Relaxed structures from a DFT study of Rh on Ru's site at the prismatic ⟨a⟩ edge dislocation in Ru (P63/mmc)

They can include metastable forms and reference structures, such as a clean host or a free molecule. Learned potentials proposed many of the starting structures, and made any amorphous part.

The defect in the dipole's cell (RhRu647), relaxed in PBEsol with the first 430 atoms held:
648
Lattice="36.5623 0 0 1.2785 27.9945 0 0 0 8.4954" pbc="T T T"
Ru 24.765 1.202 0.001
Ru 27.54 1.221 0.001
Ru 21.99 1.262 0.001
Ru 30.333 1.317 0.001
Ru 19.19 1.385 0.001
Ru 33.139 1.44 0.001
Ru 16.396 1.511 0.001
Ru 13.59 1.647 0.001
Ru 35.95 1.571 0.001
Ru 10.767 1.772 0.001
Ru 26.142 3.534 0.001
Ru 20.654 3.629 0.001
Ru 23.401 3.554 0.001
Ru 28.887 3.576 0.001
Ru 17.89 3.741 0.001
Ru 31.65 3.666 0.001
Ru 34.426 3.784 0.001
Ru 0.657 3.914 0.001
Ru 15.121 3.865 0.001
Ru 12.313 3.998 0.001
Ru 3.474 4.056 0.001
Ru 9.509 4.143 0.001
Ru 6.395 4.243 0.001
Ru 22.066 5.915 0.001
Ru 24.777 5.869 0.001
Ru 27.488 5.876 0.001
Ru 30.207 5.932 0.001
Ru 19.352 6 0.001
Ru 32.933 6.026 0.001
Ru 16.627 6.112 0.001
Ru 35.669 6.143 0.001
Ru 13.882 6.231 0.001
Ru 1.887 6.271 0.001
Ru 4.671 6.44 0
Ru 8.126 6.424 0.002
Ru 11.076 6.373 0.001
Ru 23.445 8.224 0.001
Ru 26.122 8.202 0.002
Ru 28.802 8.229 0.001
Ru 20.774 8.295 0.001
Ru 31.477 8.304 0.001
Ru 18.115 8.397 0.001
Ru 34.137 8.417 0.001
Ru 15.479 8.521 0.001
Ru 36.764 8.554 0.001
Ru 2.775 8.739 0.001
Ru 12.884 8.674 0.001
Ru 5.314 8.927 0
Ru 10.343 8.872 0.001
Ru 7.816 8.973 0
Ru 24.787 10.545 0.002
Ru 27.44 10.544 0.001
Ru 22.142 10.601 0.001
Ru 30.089 10.6 0.002
Ru 19.509 10.702 0.001
Ru 32.725 10.705 0.001
Ru 16.89 10.828 0.001
Ru 35.343 10.842 0.001
Ru 1.378 11.002 0.001
Ru 14.286 10.968 0.001
Ru 11.699 11.111 0
Ru 23.478 12.915 0.002
Ru 26.106 12.871 0.002
Ru 28.738 12.902 0.002
Ru 20.863 13.015 0.002
Ru 31.356 13.002 0.001
Ru 18.256 13.143 0.001
Ru 33.964 13.14 0.001
Ru 15.657 13.281 0.001
Ru 24.801 15.219 0.002
Ru 27.408 15.195 0.002
Ru 22.201 15.318 0.001
Ru 30.01 15.296 0.002
Ru 32.605 15.429 0.001
Ru 19.609 15.453 0.001
Ru 17.01 15.596 0.001
Ru 26.113 17.502 0.002
Ru 23.556 17.621 0.002
Ru 28.656 17.57 0.002
Ru 31.23 17.734 0.002
Ru 20.979 17.776 0.001
Ru 18.384 17.911 0.001
Ru 24.909 19.923 0.001
Ru 22.401 20.035 0.002
Ru 27.337 19.977 0.003
Ru 29.827 19.96 0.001
Ru 19.825 20.2 0.001
Ru 32.367 20.16 0.001
Ru 17.189 20.329 0.001
Ru 24.338 22.386 0.001
Ru 27.632 22.355 0.001
Ru 30.596 22.431 0.001
Ru 21.509 22.469 0.001
Ru 18.721 22.591 0.001
Ru 26.011 24.479 0.002
Ru 28.972 24.601 0.001
Ru 23.066 24.681 0.001
Ru 20.261 24.809 0.001
Ru 31.834 24.757 0.001
Ru 17.467 24.945 0.001
Ru 24.633 26.893 0.001
Ru 27.444 26.863 0.001
Ru 21.782 27.03 0.001
Ru 30.282 26.962 0.001
Ru 33.114 27.098 0.001
Ru 18.981 27.157 0.001
Ru 16.175 27.292 0.001
Ru 26.152 0.435 2.125
Ru 23.372 0.461 2.125
Ru 28.958 0.516 2.125
Ru 20.559 0.578 2.125
Ru 31.766 0.639 2.125
Ru 17.763 0.703 2.125
Ru 14.957 0.839 2.125
Ru 34.579 0.771 2.125
Ru 12.157 0.965 2.125
Ru 22.014 2.82 2.125
Ru 24.768 2.768 2.125
Ru 27.522 2.782 2.125
Ru 19.245 2.928 2.125
Ru 30.288 2.863 2.125
Ru 16.472 3.05 2.125
Ru 33.07 2.978 2.125
Ru 35.86 3.106 2.125
Ru 2.108 3.243 2.125
Ru 13.678 3.187 2.125
Ru 10.872 3.315 2.124
Ru 4.968 3.399 2.125
Ru 7.934 3.515 2.124
Ru 23.413 5.112 2.125
Ru 26.134 5.093 2.125
Ru 28.861 5.13 2.125
Ru 20.689 5.183 2.125
Ru 31.595 5.213 2.125
Ru 17.957 5.288 2.125
Ru 34.339 5.323 2.125
Ru 0.541 5.446 2.125
Ru 15.217 5.404 2.125
Ru 12.43 5.527 2.125
Ru 3.346 5.568 2.125
Ru 6.318 5.638 2.125
Ru 9.603 5.611 2.124
Ru 24.779 7.427 2.125
Ru 27.469 7.432 2.125
Ru 22.092 7.472 2.125
Ru 30.161 7.484 2.125
Ru 19.414 7.556 2.125
Ru 32.845 7.577 2.125
Ru 16.748 7.666 2.125
Ru 35.508 7.695 2.125
Ru 1.57 7.84 2.125
Ru 14.112 7.795 2.125
Ru 4.108 8.04 2.125
Ru 6.596 8.019 2.122
Ru 11.534 7.96 2.124
Ru 9.025 8.075 2.125
Ru 23.453 9.779 2.125
Ru 26.115 9.755 2.125
Ru 28.778 9.782 2.125
Ru 20.803 9.855 2.125
Ru 31.433 9.858 2.125
Ru 18.169 9.961 2.125
Ru 34.069 9.974 2.125
Ru 15.552 10.085 2.125
Ru 36.681 10.11 2.125
Ru 12.957 10.219 2.124
Ru 2.706 10.267 2.124
Ru 10.38 10.374 2.124
Ru 24.786 12.099 2.125
Ru 27.429 12.095 2.126
Ru 22.152 12.162 2.125
Ru 30.068 12.155 2.125
Ru 19.533 12.269 2.125
Ru 32.691 12.267 2.125
Ru 16.926 12.399 2.125
Ru 35.298 12.409 2.125
Ru 14.328 12.541 2.125
Ru 26.103 14.41 2.126
Ru 28.726 14.444 2.126
Ru 23.483 14.462 2.125
Ru 20.877 14.573 2.125
Ru 31.336 14.554 2.125
Ru 18.28 14.714 2.125
Ru 33.936 14.703 2.125
Ru 15.679 14.852 2.125
Ru 27.396 16.73 2.126
Ru 24.816 16.764 2.125
Ru 29.973 16.85 2.126
Ru 22.238 16.884 2.125
Ru 19.65 17.027 2.125
Ru 32.559 16.998 2.125
Ru 17.046 17.167 2.125
Ru 26.119 19.024 2.126
Ru 23.592 19.123 2.125
Ru 28.622 19.073 2.126
Ru 21.052 19.321 2.125
Ru 31.161 19.262 2.125
Ru 18.457 19.474 2.125
Ru 22.864 21.622 2.125
Ru 25.816 21.575 2.124
Ru 29.276 21.558 2.126
Ru 32.054 21.729 2.125
Ru 20.056 21.765 2.125
Ru 17.312 21.883 2.125
Ru 27.551 23.753 2.124
Ru 24.431 23.853 2.125
Ru 30.466 23.945 2.125
Ru 21.627 23.997 2.125
Ru 18.818 24.131 2.125
Ru 26.044 26.086 2.125
Ru 23.173 26.223 2.125
Ru 28.871 26.155 2.125
Ru 20.35 26.348 2.125
Ru 31.738 26.294 2.125
Ru 17.544 26.485 2.125
Ru 24.765 1.202 4.249
Ru 27.54 1.221 4.249
Ru 21.99 1.262 4.249
Ru 30.333 1.317 4.249
Ru 19.19 1.385 4.249
Ru 33.139 1.44 4.249
Ru 16.396 1.511 4.249
Ru 13.59 1.647 4.249
Ru 35.95 1.571 4.249
Ru 10.767 1.772 4.249
Ru 26.142 3.534 4.249
Ru 20.654 3.629 4.249
Ru 23.401 3.554 4.249
Ru 28.887 3.576 4.249
Ru 17.89 3.741 4.249
Ru 31.65 3.666 4.249
Ru 34.426 3.784 4.249
Ru 0.657 3.914 4.249
Ru 15.121 3.864 4.249
Ru 12.313 3.998 4.249
Ru 3.474 4.056 4.248
Ru 9.509 4.143 4.249
Ru 6.395 4.243 4.249
Ru 22.066 5.915 4.249
Ru 24.777 5.869 4.249
Ru 27.488 5.876 4.249
Ru 30.207 5.932 4.249
Ru 19.352 6 4.249
Ru 32.933 6.026 4.249
Ru 16.627 6.112 4.249
Ru 35.669 6.143 4.249
Ru 13.882 6.231 4.248
Ru 1.887 6.271 4.248
Ru 4.671 6.439 4.248
Ru 8.126 6.424 4.25
Ru 11.076 6.373 4.249
Ru 23.445 8.224 4.249
Ru 26.122 8.202 4.249
Ru 28.802 8.229 4.249
Ru 20.774 8.295 4.249
Ru 31.477 8.304 4.249
Ru 18.115 8.397 4.249
Ru 34.137 8.417 4.249
Ru 15.479 8.521 4.249
Ru 36.764 8.554 4.249
Ru 2.775 8.739 4.248
Ru 12.884 8.674 4.248
Ru 5.314 8.927 4.248
Ru 10.343 8.872 4.249
Ru 7.816 8.973 4.247
Ru 24.787 10.545 4.249
Ru 27.44 10.544 4.249
Ru 22.142 10.601 4.249
Ru 30.089 10.6 4.249
Ru 19.509 10.702 4.249
Ru 32.725 10.705 4.249
Ru 16.89 10.828 4.249
Ru 35.343 10.842 4.249
Ru 1.378 11.002 4.248
Ru 14.286 10.968 4.249
Ru 11.699 11.111 4.248
Ru 23.478 12.915 4.249
Ru 26.106 12.871 4.249
Ru 28.738 12.902 4.249
Ru 20.863 13.015 4.249
Ru 31.356 13.002 4.249
Ru 18.256 13.143 4.249
Ru 33.964 13.14 4.249
Ru 15.657 13.281 4.249
Ru 24.801 15.219 4.25
Ru 27.408 15.195 4.249
Ru 22.201 15.318 4.249
Ru 30.01 15.296 4.249
Ru 32.605 15.429 4.249
Ru 19.609 15.453 4.249
Ru 17.01 15.596 4.249
Ru 26.113 17.502 4.25
Ru 23.556 17.621 4.249
Ru 28.656 17.57 4.25
Ru 31.23 17.734 4.249
Ru 20.979 17.776 4.249
Ru 18.384 17.911 4.249
Ru 24.909 19.923 4.249
Ru 22.401 20.035 4.249
Ru 29.827 19.96 4.249
Ru 19.825 20.2 4.249
Ru 32.367 20.16 4.249
Ru 17.189 20.329 4.249
Ru 24.338 22.386 4.249
Ru 27.632 22.355 4.248
Ru 30.596 22.431 4.249
Ru 21.509 22.469 4.249
Ru 18.721 22.591 4.249
Ru 26.011 24.479 4.25
Ru 28.972 24.601 4.249
Ru 23.066 24.681 4.249
Ru 20.261 24.809 4.249
Ru 31.834 24.757 4.249
Ru 17.467 24.945 4.249
Ru 24.633 26.893 4.249
Ru 27.444 26.863 4.249
Ru 21.782 27.03 4.249
Ru 30.282 26.962 4.249
Ru 33.114 27.098 4.249
Ru 18.981 27.157 4.249
Ru 16.175 27.292 4.249
Ru 27.337 19.977 4.251
Ru 26.152 0.435 6.373
Ru 23.372 0.461 6.373
Ru 28.958 0.516 6.373
Ru 20.559 0.578 6.373
Ru 31.766 0.639 6.373
Ru 17.763 0.703 6.373
Ru 14.957 0.839 6.372
Ru 34.579 0.771 6.373
Ru 12.157 0.965 6.373
Ru 22.014 2.82 6.373
Ru 24.768 2.768 6.373
Ru 27.522 2.782 6.373
Ru 19.245 2.928 6.373
Ru 30.288 2.863 6.373
Ru 16.472 3.05 6.373
Ru 33.07 2.978 6.373
Ru 35.86 3.106 6.372
Ru 2.108 3.243 6.372
Ru 13.678 3.187 6.373
Ru 10.872 3.315 6.372
Ru 4.968 3.399 6.372
Ru 7.934 3.515 6.372
Ru 23.413 5.112 6.373
Ru 26.134 5.093 6.373
Ru 28.861 5.13 6.373
Ru 20.689 5.183 6.373
Ru 31.595 5.213 6.373
Ru 17.957 5.288 6.373
Ru 34.339 5.323 6.372
Ru 0.541 5.446 6.372
Ru 15.217 5.404 6.373
Ru 12.43 5.527 6.373
Ru 3.346 5.568 6.373
Ru 6.318 5.638 6.373
Ru 9.602 5.611 6.372
Ru 24.779 7.427 6.373
Ru 27.469 7.432 6.373
Ru 22.092 7.472 6.373
Ru 30.161 7.484 6.373
Ru 19.414 7.556 6.373
Ru 32.845 7.577 6.372
Ru 16.748 7.666 6.373
Ru 35.508 7.695 6.373
Ru 1.57 7.84 6.373
Ru 14.112 7.795 6.372
Ru 4.108 8.04 6.372
Ru 6.596 8.019 6.37
Ru 11.534 7.96 6.372
Ru 9.025 8.075 6.372
Ru 23.453 9.779 6.373
Ru 26.115 9.755 6.373
Ru 28.778 9.782 6.373
Ru 20.803 9.855 6.373
Ru 31.433 9.858 6.373
Ru 18.169 9.961 6.373
Ru 34.069 9.974 6.373
Ru 15.552 10.085 6.372
Ru 36.681 10.11 6.372
Ru 12.957 10.219 6.372
Ru 2.706 10.267 6.372
Ru 10.38 10.374 6.372
Ru 24.786 12.099 6.373
Ru 27.429 12.095 6.373
Ru 22.152 12.162 6.373
Ru 30.068 12.155 6.373
Ru 19.533 12.269 6.373
Ru 32.691 12.267 6.373
Ru 16.926 12.399 6.372
Ru 35.298 12.409 6.372
Ru 14.328 12.541 6.372
Ru 26.103 14.41 6.373
Ru 28.726 14.444 6.373
Ru 23.483 14.462 6.373
Ru 20.877 14.573 6.373
Ru 31.336 14.554 6.373
Ru 18.28 14.714 6.372
Ru 33.936 14.703 6.373
Ru 15.679 14.852 6.372
Ru 27.396 16.73 6.373
Ru 24.816 16.764 6.373
Ru 29.973 16.85 6.373
Ru 22.238 16.884 6.373
Ru 19.65 17.027 6.373
Ru 32.559 16.998 6.373
Ru 17.046 17.167 6.372
Ru 26.119 19.024 6.374
Ru 23.592 19.123 6.373
Ru 28.622 19.073 6.373
Ru 21.052 19.321 6.373
Ru 31.161 19.262 6.373
Ru 18.457 19.474 6.373
Ru 22.864 21.622 6.372
Ru 25.816 21.575 6.371
Ru 29.276 21.558 6.373
Ru 32.054 21.729 6.372
Ru 20.056 21.765 6.373
Ru 17.312 21.883 6.372
Ru 27.551 23.753 6.372
Ru 24.431 23.853 6.372
Ru 30.466 23.945 6.373
Ru 21.627 23.997 6.372
Ru 18.818 24.131 6.372
Ru 26.044 26.086 6.373
Ru 23.173 26.223 6.373
Ru 28.871 26.155 6.373
Ru 20.35 26.348 6.372
Ru 31.738 26.294 6.373
Ru 17.544 26.485 6.372
Ru 2.203 1.706 0.001
Ru 5.069 1.844 0.001
Ru 7.897 1.909 0.001
Ru 3.964 11.15 0
Ru 9.12 11.232 0.001
Ru 6.54 11.268 0
Ru 36.562 13.297 0.001
Ru 2.6 13.445 0.001
Ru 13.059 13.422 0.001
Ru 10.453 13.533 0.001
Ru 5.21 13.554 0.001
Ru 7.834 13.587 0.001
Ru 35.2 15.59 0.001
Ru 1.245 15.731 0.001
Ru 14.403 15.726 0.001
Ru 3.868 15.843 0.002
Ru 11.785 15.832 0.001
Ru 6.507 15.902 0.001
Ru 9.151 15.897 0.001
Ru 33.817 17.889 0.001
Ru 15.768 18.034 0.001
Ru 36.429 18.025 0.001
Ru 2.502 18.139 0.002
Ru 13.134 18.14 0.001
Ru 5.156 18.215 0.001
Ru 7.824 18.241 0.002
Ru 10.485 18.215 0.001
Ru 34.991 20.304 0.001
Ru 1.092 20.422 0.002
Ru 14.524 20.439 0.001
Ru 3.775 20.511 0.002
Ru 11.845 20.523 0.001
Ru 6.467 20.565 0.002
Ru 9.159 20.566 0.001
Ru 33.399 22.553 0.001
Ru 15.981 22.707 0.001
Ru 36.161 22.676 0.002
Ru 2.343 22.785 0.002
Ru 13.25 22.812 0.001
Ru 5.078 22.87 0.002
Ru 7.802 22.906 0.002
Ru 10.524 22.883 0.002
Ru 34.642 24.893 0.001
Ru 37.431 25.021 0.002
Ru 3.651 25.135 0.002
Ru 14.694 25.067 0.001
Ru 6.416 25.216 0.002
Ru 9.17 25.228 0.002
Ru 11.925 25.175 0.001
Ru 35.924 27.228 0.001
Ru 2.173 27.36 0.002
Ru 13.379 27.417 0.001
Ru 4.981 27.483 0.002
Ru 10.568 27.534 0.001
Ru 7.787 27.562 0.001
Ru 0.827 0.903 2.125
Ru 3.659 1.037 2.125
Ru 6.497 1.134 2.125
Ru 9.307 1.103 2.125
Ru 5.28 10.43 2.124
Ru 7.823 10.495 2.124
Ru 1.331 12.57 2.125
Ru 3.926 12.704 2.125
Ru 11.736 12.677 2.124
Ru 6.529 12.803 2.124
Ru 9.135 12.777 2.125
Ru 36.534 14.859 2.125
Ru 2.58 14.996 2.125
Ru 13.073 14.98 2.125
Ru 5.198 15.095 2.124
Ru 7.83 15.126 2.124
Ru 10.457 15.08 2.125
Ru 35.155 17.157 2.125
Ru 1.21 17.293 2.125
Ru 14.428 17.293 2.125
Ru 3.847 17.397 2.125
Ru 9.149 17.45 2.124
Ru 11.796 17.393 2.125
Ru 6.496 17.452 2.124
Ru 33.734 19.445 2.125
Ru 15.823 19.598 2.125
Ru 36.362 19.582 2.126
Ru 2.459 19.694 2.125
Ru 13.163 19.7 2.126
Ru 5.133 19.767 2.116
Ru 7.817 19.792 2.115
Ru 10.493 19.771 2.125
Ru 34.832 21.856 2.126
Ru 1.006 21.972 2.125
Ru 14.586 21.995 2.125
Ru 3.73 22.065 2.125
Ru 6.449 22.123 2.115
Ru 9.16 22.126 2.125
Ru 11.872 22.08 2.124
Ru 33.283 24.086 2.125
Ru 36.075 24.215 2.125
Ru 2.289 24.332 2.125
Ru 16.049 24.254 2.125
Ru 5.05 24.422 2.125
Ru 10.537 24.442 2.125
Ru 13.285 24.366 2.125
Ru 7.797 24.464 2.125
Ru 34.553 26.428 2.125
Ru 14.749 26.61 2.125
Ru 37.363 26.559 2.126
Ru 3.606 26.681 2.126
Ru 11.949 26.733 2.126
Ru 6.399 26.778 2.126
Ru 9.174 26.793 2.126
Ru 2.203 1.706 4.249
Ru 5.069 1.843 4.249
Ru 7.897 1.909 4.249
Ru 3.964 11.15 4.248
Ru 9.12 11.232 4.248
Ru 6.54 11.268 4.248
Ru 36.562 13.297 4.249
Ru 2.599 13.444 4.249
Ru 13.059 13.422 4.248
Ru 10.454 13.532 4.248
Ru 5.21 13.555 4.248
Ru 7.835 13.588 4.248
Ru 35.2 15.59 4.249
Ru 1.246 15.731 4.249
Ru 14.403 15.726 4.249
Ru 3.87 15.847 4.249
Ru 11.784 15.833 4.249
Ru 6.507 15.901 4.249
Ru 9.148 15.901 4.249
Ru 33.817 17.889 4.249
Ru 15.768 18.034 4.249
Ru 36.43 18.025 4.249
Ru 2.503 18.139 4.249
Ru 13.133 18.14 4.249
Ru 5.154 18.212 4.249
Ru 7.826 18.238 4.249
Ru 10.484 18.216 4.249
Ru 34.99 20.304 4.249
Ru 1.097 20.422 4.25
Ru 14.525 20.438 4.249
Ru 3.771 20.51 4.25
Ru 11.839 20.523 4.249
Rh 6.468 20.565 4.249
Ru 9.162 20.565 4.249
Ru 33.399 22.553 4.249
Ru 15.981 22.707 4.249
Ru 36.163 22.676 4.249
Ru 2.342 22.786 4.25
Ru 13.249 22.811 4.249
Ru 5.076 22.873 4.25
Ru 7.804 22.909 4.25
Ru 10.525 22.883 4.25
Ru 34.643 24.893 4.249
Ru 37.432 25.021 4.249
Ru 3.654 25.131 4.25
Ru 14.693 25.066 4.249
Ru 6.416 25.215 4.249
Ru 9.167 25.224 4.249
Ru 11.924 25.175 4.249
Ru 35.924 27.228 4.249
Ru 2.172 27.361 4.249
Ru 13.379 27.417 4.249
Ru 4.982 27.483 4.249
Ru 10.569 27.534 4.249
Ru 7.786 27.562 4.249
Ru 0.827 0.903 6.373
Ru 3.659 1.037 6.373
Ru 6.496 1.134 6.373
Ru 9.307 1.103 6.373
Ru 5.28 10.43 6.372
Ru 7.822 10.495 6.372
Ru 1.331 12.57 6.373
Ru 3.926 12.704 6.372
Ru 11.736 12.677 6.372
Ru 6.529 12.803 6.372
Ru 9.135 12.777 6.372
Ru 36.534 14.859 6.373
Ru 2.58 14.996 6.372
Ru 13.073 14.98 6.372
Ru 5.198 15.096 6.373
Ru 7.83 15.125 6.373
Ru 10.457 15.08 6.372
Ru 35.155 17.157 6.373
Ru 1.21 17.293 6.373
Ru 14.428 17.293 6.373
Ru 3.847 17.397 6.374
Ru 9.15 17.45 6.373
Ru 11.796 17.393 6.373
Ru 6.496 17.452 6.374
Ru 33.734 19.445 6.373
Ru 15.822 19.597 6.373
Ru 36.362 19.582 6.373
Ru 2.46 19.693 6.374
Ru 13.163 19.7 6.372
Ru 5.133 19.766 6.384
Ru 7.817 19.792 6.383
Ru 10.493 19.771 6.374
Ru 34.832 21.856 6.373
Ru 1.006 21.972 6.374
Ru 14.586 21.995 6.372
Ru 3.73 22.065 6.374
Ru 6.45 22.123 6.384
Ru 9.16 22.126 6.374
Ru 11.872 22.08 6.373
Ru 33.283 24.086 6.373
Ru 36.076 24.215 6.373
Ru 2.289 24.332 6.374
Ru 16.049 24.254 6.373
Ru 5.05 24.422 6.374
Ru 10.537 24.442 6.374
Ru 13.285 24.366 6.373
Ru 7.797 24.463 6.374
Ru 34.553 26.428 6.373
Ru 14.749 26.61 6.372
Ru 37.363 26.558 6.373
Ru 3.606 26.681 6.372
Ru 11.949 26.733 6.373
Ru 6.399 26.778 6.373
Ru 9.174 26.793 6.372

The defect in the perfect supercell (RhRu255), relaxed in PBEsol with the first 38 atoms held:
256
Lattice="21.528 0 0 10.764 18.6438 0 0 0 8.4954" pbc="T T T"
Ru 10.762 1.553 0
Ru 10.762 6.214 0
Ru 9.417 8.544 0
Ru 12.108 8.544 0
Ru 16.144 10.874 0
Ru 26.908 10.874 0
Ru 20.181 13.205 0
Ru 22.872 13.205 0
Ru 21.526 15.535 0
Ru 10.766 3.108 2.124
Ru 10.766 7.769 2.124
Ru 6.729 10.1 2.124
Ru 14.802 10.1 2.124
Ru 18.839 12.43 2.124
Ru 21.53 12.43 2.124
Ru 24.221 12.43 2.124
Ru 20.184 14.761 2.124
Ru 22.875 14.761 2.124
Ru 21.53 17.091 2.124
Ru 10.762 1.553 4.248
Ru 10.762 6.214 4.248
Ru 9.417 8.544 4.248
Ru 12.108 8.544 4.248
Ru 16.144 10.874 4.248
Ru 26.908 10.874 4.248
Ru 20.181 13.205 4.248
Ru 22.872 13.205 4.248
Ru 21.526 15.535 4.248
Ru 10.766 3.108 6.372
Ru 10.766 7.769 6.372
Ru 6.729 10.1 6.372
Ru 14.802 10.1 6.372
Ru 18.839 12.43 6.372
Ru 21.53 12.43 6.372
Ru 24.221 12.43 6.372
Ru 20.184 14.761 6.372
Ru 22.875 14.761 6.372
Ru 21.53 17.091 6.372
Ru 2.694 1.55 0.002
Ru 18.829 1.549 0.003
Ru 5.375 1.553 0.001
Ru 8.072 1.552 0.001
Ru 13.451 1.552 0.001
Ru 16.148 1.552 0.002
Rh 21.526 1.553 0.003
Ru 4.035 3.884 0.001
Ru 6.725 3.882 0.001
Ru 9.416 3.883 0.001
Ru 12.108 3.883 0.001
Ru 14.798 3.882 0.001
Ru 17.488 3.883 0.002
Ru 20.18 3.888 0.002
Ru 22.87 3.89 0.002
Ru 5.379 6.213 0.001
Ru 8.071 6.213 0.001
Ru 13.453 6.213 0.001
Ru 16.144 6.213 0.001
Ru 18.837 6.209 0.002
Ru 21.525 6.214 0.002
Ru 24.214 6.209 0.001
Ru 6.725 8.543 0
Ru 14.799 8.544 0.001
Ru 17.489 8.545 0.001
Ru 20.18 8.544 0.001
Ru 22.871 8.544 0.001
Ru 25.563 8.545 0.001
Ru 8.071 10.875 0.001
Ru 10.762 10.875 0.001
Ru 13.453 10.875 0.001
Ru 18.835 10.874 0.001
Ru 21.526 10.874 0.001
Ru 24.217 10.874 0
Ru 9.416 13.205 0.001
Ru 12.108 13.206 0.001
Ru 14.799 13.204 0.001
Ru 17.489 13.205 0.001
Ru 25.563 13.205 0.001
Ru 28.253 13.203 0.001
Ru 10.761 15.535 0.002
Ru 13.45 15.54 0.002
Ru 16.144 15.535 0.001
Ru 18.834 15.535 0.001
Ru 24.217 15.535 0.001
Ru 26.908 15.535 0.001
Ru 29.601 15.539 0.002
Ru 12.112 17.863 0.002
Ru 14.798 17.866 0.002
Ru 17.489 17.866 0.001
Ru 20.18 17.866 0
Ru 22.871 17.866 0.001
Ru 25.562 17.866 0.001
Ru 28.252 17.865 0.002
Ru 30.939 17.863 0.003
Ru 1.35 0.777 2.137
Ru 4.039 0.778 2.126
Ru 6.729 0.779 2.124
Ru 9.421 0.778 2.124
Ru 12.111 0.778 2.124
Ru 14.803 0.778 2.125
Ru 17.491 0.777 2.127
Ru 20.181 0.776 2.137
Ru 2.693 3.109 2.126
Ru 5.383 3.109 2.126
Ru 8.075 3.108 2.124
Ru 13.457 3.108 2.125
Ru 16.148 3.108 2.126
Ru 18.838 3.109 2.129
Ru 21.529 3.112 2.136
Ru 4.039 5.439 2.126
Ru 6.729 5.439 2.125
Ru 9.421 5.439 2.124
Ru 12.111 5.439 2.124
Ru 14.802 5.439 2.125
Ru 17.493 5.438 2.126
Ru 20.184 5.439 2.127
Ru 22.875 5.44 2.126
Ru 5.384 7.769 2.124
Ru 8.075 7.769 2.124
Ru 13.457 7.769 2.124
Ru 16.148 7.769 2.125
Ru 18.838 7.769 2.124
Ru 21.53 7.771 2.125
Ru 24.221 7.769 2.124
Ru 9.421 10.1 2.124
Ru 12.111 10.1 2.124
Ru 17.493 10.1 2.124
Ru 20.184 10.1 2.125
Ru 22.876 10.1 2.125
Ru 25.566 10.1 2.124
Ru 8.075 12.43 2.124
Ru 10.766 12.431 2.125
Ru 13.457 12.431 2.125
Ru 16.148 12.43 2.124
Ru 26.912 12.43 2.124
Ru 9.421 14.761 2.126
Ru 12.111 14.761 2.126
Ru 14.802 14.761 2.124
Ru 17.493 14.761 2.125
Ru 25.566 14.76 2.125
Ru 28.258 14.761 2.125
Ru 10.765 17.091 2.128
Ru 13.457 17.091 2.127
Ru 16.149 17.091 2.125
Ru 18.839 17.092 2.125
Ru 24.221 17.091 2.125
Ru 26.91 17.09 2.126
Ru 29.602 17.091 2.126
Ru 18.833 1.55 4.25
Ru 5.379 1.553 4.249
Ru 8.072 1.552 4.249
Ru 13.452 1.552 4.249
Ru 16.144 1.552 4.25
Ru 4.034 3.883 4.249
Ru 6.726 3.883 4.249
Ru 9.416 3.883 4.248
Ru 12.107 3.883 4.248
Ru 14.797 3.883 4.249
Ru 20.181 3.885 4.25
Ru 5.38 6.214 4.249
Ru 8.071 6.213 4.248
Ru 13.453 6.213 4.248
Ru 16.143 6.214 4.249
Ru 18.834 6.213 4.25
Ru 21.526 6.215 4.249
Ru 24.217 6.213 4.249
Ru 6.725 8.544 4.248
Ru 14.799 8.544 4.248
Ru 17.489 8.544 4.249
Ru 20.18 8.544 4.249
Ru 22.872 8.544 4.249
Ru 25.563 8.544 4.249
Ru 8.071 10.874 4.248
Ru 10.762 10.874 4.248
Ru 13.453 10.875 4.248
Ru 18.835 10.874 4.248
Ru 21.526 10.874 4.248
Ru 24.217 10.874 4.248
Ru 9.416 13.204 4.249
Ru 12.107 13.204 4.249
Ru 14.799 13.204 4.249
Ru 17.489 13.205 4.248
Ru 25.562 13.205 4.248
Ru 28.253 13.204 4.249
Ru 10.762 15.536 4.25
Ru 13.453 15.536 4.25
Ru 16.144 15.535 4.249
Ru 18.835 15.535 4.248
Ru 24.217 15.535 4.248
Ru 26.907 15.534 4.249
Ru 29.599 15.535 4.249
Ru 12.11 17.866 4.25
Ru 14.799 17.865 4.249
Ru 17.49 17.866 4.249
Ru 20.18 17.866 4.248
Ru 22.871 17.866 4.248
Ru 25.561 17.866 4.249
Ru 28.252 17.865 4.25
Ru 2.69 1.55 4.25
Ru 21.525 1.553 4.251
Ru 17.489 3.882 4.25
Ru 22.87 3.886 4.251
Ru 30.941 17.866 4.25
Ru 1.349 0.777 6.364
Ru 4.039 0.778 6.372
Ru 6.729 0.778 6.373
Ru 9.421 0.778 6.372
Ru 12.111 0.778 6.372
Ru 14.802 0.778 6.373
Ru 17.492 0.777 6.374
Ru 20.181 0.776 6.364
Ru 2.693 3.109 6.372
Ru 5.383 3.109 6.373
Ru 8.075 3.108 6.372
Ru 13.457 3.108 6.373
Ru 16.148 3.108 6.373
Ru 18.838 3.108 6.374
Ru 21.529 3.112 6.364
Ru 4.038 5.439 6.372
Ru 6.729 5.439 6.372
Ru 9.42 5.439 6.372
Ru 12.111 5.439 6.372
Ru 14.802 5.439 6.373
Ru 17.493 5.438 6.372
Ru 20.184 5.439 6.374
Ru 22.875 5.441 6.372
Ru 5.384 7.769 6.372
Ru 8.075 7.769 6.372
Ru 13.457 7.769 6.372
Ru 16.148 7.769 6.373
Ru 18.838 7.769 6.373
Ru 21.53 7.771 6.373
Ru 24.221 7.769 6.373
Ru 9.421 10.1 6.372
Ru 12.111 10.1 6.372
Ru 17.493 10.1 6.372
Ru 20.184 10.1 6.372
Ru 22.875 10.1 6.372
Ru 25.567 10.1 6.372
Ru 8.075 12.43 6.373
Ru 10.766 12.431 6.373
Ru 13.457 12.431 6.373
Ru 16.148 12.43 6.372
Ru 26.912 12.43 6.372
Ru 9.421 14.761 6.373
Ru 12.111 14.761 6.372
Ru 14.802 14.761 6.373
Ru 17.493 14.76 6.372
Ru 25.566 14.76 6.372
Ru 28.258 14.761 6.373
Ru 10.765 17.091 6.373
Ru 13.457 17.091 6.373
Ru 16.149 17.091 6.373
Ru 18.839 17.091 6.372
Ru 24.221 17.091 6.372
Ru 26.91 17.09 6.373
Ru 29.602 17.09 6.373
